Relaxed structures from a DFT study of gaseous CHCl2I; name: dichloroiodomethane

They can include metastable forms and fragments. An ion may have rearranged or come apart. Learned potentials proposed many of the starting structures.

The neutral form of CHCl2I (1 C, 2 Cl, 1 H and 1 I atoms, singlet), relaxed in ωB97X-D3(BJ):
5
pbc="F F F"
C 0.137 -0.047 0.006
H 0.936 -0.63 -0.434
Cl 0.663 1.626 0.086
Cl -0.187 -0.691 1.606
I -1.55 -0.259 -1.263

The cation of CHCl2I (1 C, 2 Cl, 1 H and 1 I atoms, charge +1, doublet), relaxed in ωB97X-D3(BJ):
5
pbc="F F F"
C 0.249 0.017 -0.031
H 0.996 -0.618 -0.496
Cl 0.696 1.658 0.019
Cl -0.296 -0.669 1.494
I -1.645 -0.388 -0.986

The anion of CHCl2I (1 C, 2 Cl, 1 H and 1 I atoms, charge -1, doublet), relaxed in ωB97X-D3(BJ):
5
pbc="F F F"
C 0.192 -0.43 0.479
H -0.353 0.284 -0.144
Cl 0.309 -2.044 -0.052
Cl 1.445 0.151 1.477
I -1.593 2.039 -1.759
